Relaxed surfaces of Ca6SrPd3O12 (P1)

Miller indices refer to the conventional cell with roughly a = 6.6 Å, b = 6.6 Å, c = 6.5 Å, alpha = 90.3°, beta = 90.3°, gamma = 91.2°. A slab's termination, or an adsorbate's site, needn't be the most stable one. Unless it was free, the lattice is the bulk crystal's, which may come from another functional.

A (10-1) slab (18 Ca, 36 O, 9 Pd and 3 Sr atoms), relaxed in r2SCAN with the first 22 atoms held:
66
Lattice="6.5932 0 0 0.1792 9.2249 0 0 0 28.2129" pbc="T T F"
Sr 4.143 0.539 12.358
Ca 6.035 6.4 12.448
O 4.134 4.685 12.556
O 6.159 2.344 12.658
Ca 1.742 3.434 12.907
O 3.857 7.471 13.092
O 6.476 8.732 13.165
O 1.626 5.793 13.507
O 2.032 1.054 13.57
Pd 4.654 3.15 13.807
Pd 3.558 5.805 14.125
Ca 1.855 8.048 14.11
Pd 0.161 1.191 14.223
O 5.489 5.894 14.759
O 4.852 1.406 14.877
O 3.213 3.989 14.977
O 0.696 2.807 15.289
Ca 5.247 8.114 15.389
Ca 0.844 5.053 15.721
O 2.997 6.904 15.716
O 0.611 0.017 15.783
Ca 2.713 1.762 15.855
O 4.088 0.127 7.918
Sr 4.322 5.186 7.851
O 6.2 7.011 7.997
Ca 5.784 1.763 8.123
O 3.769 2.944 8.522
Ca 1.723 8.064 8.54
O 6.291 4.042 8.578
O 1.326 1.133 8.816
O 2.149 5.753 8.893
Pd 4.708 7.807 9.109
Ca 1.728 3.468 9.34
Pd 3.324 1.206 9.43
Pd 0.227 5.818 9.522
O 5.214 1.308 10.2
O 4.907 6.005 10.17
O 3.209 8.613 10.279
O 0.734 7.446 10.595
Ca 5.13 3.554 10.8
O 2.623 2.218 11.036
O 0.693 4.663 11.093
Ca 0.718 0.56 11.197
Ca 2.735 6.352 11.241
Sr 4.308 5.132 17.022
Ca 6.035 1.783 17.129
O 4.225 0.062 17.215
O 6.25 6.909 17.236
Ca 1.887 8.015 17.517
O 3.895 2.86 17.803
O 6.455 4.072 17.843
O 1.741 1.162 18.117
O 2.112 5.652 18.139
Pd 4.784 7.715 18.448
Pd 3.657 1.181 18.851
Ca 1.855 3.413 18.861
Pd 0.255 5.795 18.861
O 5.654 1.39 19.43
O 4.879 5.89 19.481
O 3.404 8.564 19.64
O 0.859 7.527 19.697
Ca 5.203 3.527 19.904
Ca 0.982 0.427 20.13
Ca 2.699 6.409 20.246
O 3.055 2.269 20.387
O 0.819 4.703 20.41

A (01-1) slab (18 Ca, 36 O, 9 Pd and 3 Sr atoms), relaxed in r2SCAN with the first 22 atoms held:
66
Lattice="6.543 0 0 -0.2443 9.304 0 0 0 28.2114" pbc="T T F"
Ca 3.969 1.792 12.354
O 6.093 0.034 12.477
Ca 5.821 5.084 12.48
O 3.583 6.953 12.505
Ca 1.441 8.171 12.844
O 5.969 2.807 12.951
O 3.395 4.102 13.147
O 1.88 1.41 13.376
O 1.166 5.93 13.466
Pd -0.008 1.18 14.034
Pd 3.073 5.873 14.092
Ca 4.774 8.113 14.127
Pd 2.052 3.174 14.401
O 4.646 0.982 14.703
O 5.021 5.909 14.701
O 2.774 7.549 15.148
O 0.249 8.825 15.087
Sr 4.93 3.462 15.303
O 0.669 2.284 15.604
O 2.509 4.731 15.663
Ca 0.636 6.455 15.79
Ca 2.572 0.532 15.857
O 3.611 2.374 7.844
O 5.884 4.757 7.825
Ca 4.008 6.454 7.965
Ca 5.732 0.437 8.085
Ca 1.531 3.585 8.348
O 5.838 7.578 8.466
O 3.262 8.711 8.541
O 1.068 1.438 8.814
O 1.862 5.948 8.795
Pd 3.053 1.249 9.37
Ca 4.846 3.474 9.375
Pd -0.105 5.853 9.375
Pd 1.929 7.805 9.764
O 4.982 1.268 10.085
O 4.554 5.667 10.088
O 0.323 4.168 10.426
O 2.809 2.934 10.452
Sr 4.762 8.119 10.715
O 2.501 0.097 10.998
O 0.553 6.932 10.994
Ca 0.701 1.839 11.123
Ca 2.396 5.206 11.179
Ca 3.911 6.422 16.993
Ca 5.961 0.464 17.066
O 5.95 4.706 17.145
O 3.963 2.189 17.176
Ca 1.595 3.506 17.394
O 5.896 7.469 17.68
O 3.388 8.704 17.887
O 1.486 1.236 17.995
O 1.773 6.018 18.055
Pd -0.127 5.816 18.725
Pd 3.344 1.182 18.777
Ca 4.937 3.452 18.876
Pd 1.962 7.815 19.118
O 5.353 1.174 19.392
O 4.476 5.698 19.351
O 0.438 4.046 19.618
O 2.893 2.951 19.666
Sr 4.876 8.102 19.939
Ca 0.937 1.776 20.086
Ca 2.347 5.131 20.129
O 2.604 0.083 20.306
O 0.596 6.91 20.286

A (1-10) slab (18 Ca, 36 O, 9 Pd and 3 Sr atoms), relaxed in r2SCAN with the first 22 atoms held:
66
Lattice="6.5701 0 0 0.0654 9.1612 0 0 0 28.3195" pbc="T T F"
O 1.267 3.357 12.407
O 5.284 5.913 12.421
Ca 5.706 1.742 12.525
Sr 0.854 7.48 12.519
Ca 3.289 4.623 12.922
O 1.284 0.669 13.172
O 5.251 8.651 13.226
O 3.585 2.252 13.609
O 2.991 7.015 13.626
Pd 1.651 2.376 14.117
Pd 4.898 6.901 14.157
Ca 3.24 0.06 14.267
O 6.298 2.588 14.743
Pd 6.545 4.629 14.85
O 0.213 6.652 14.884
O 1.963 4.146 15.045
O 4.575 5.141 15.078
Ca 6.495 0.063 15.68
O 2.088 1.311 15.802
O 4.469 7.936 15.847
Ca 4.101 2.979 15.888
Ca 2.406 6.316 15.913
O 5.214 1.26 7.808
O 1.253 7.939 7.8
Sr 0.633 2.72 7.864
Ca 5.954 6.458 8.054
Ca 3.263 0.024 8.335
O 1.216 5.175 8.627
O 5.347 4.082 8.667
O 2.851 2.332 8.93
O 3.751 6.901 8.88
Ca 3.283 4.613 9.398
Pd 1.774 6.939 9.421
Pd 4.806 2.286 9.459
O 6.44 7.14 10.148
Pd 6.537 0.032 10.16
O 0.135 2.061 10.191
O 4.547 0.52 10.413
O 2.039 8.72 10.363
Ca 6.551 4.583 10.857
O 2.281 5.859 11.119
Ca 2.418 1.74 11.185
O 4.379 3.349 11.173
Ca 4.143 7.491 11.17
Ca 5.727 6.398 17.137
O 5.281 1.383 17.156
Sr 0.796 2.908 17.164
O 1.164 7.937 17.152
Ca 3.228 0.079 17.509
O 1.193 5.261 18.029
O 5.253 4.136 18.053
O 3.014 2.464 18.298
O 3.473 6.881 18.277
Pd 4.907 2.356 18.926
Pd 1.564 7.007 18.905
Ca 3.234 4.682 19.021
O 6.179 7.16 19.61
O 0.282 2.187 19.687
Pd 6.489 0.095 19.807
O 4.515 0.559 19.802
O 1.963 8.802 19.785
Ca 6.516 4.7 19.998
Ca 3.95 7.61 20.341
Ca 2.521 1.739 20.367
O 4.348 3.408 20.547
O 2.112 5.953 20.537
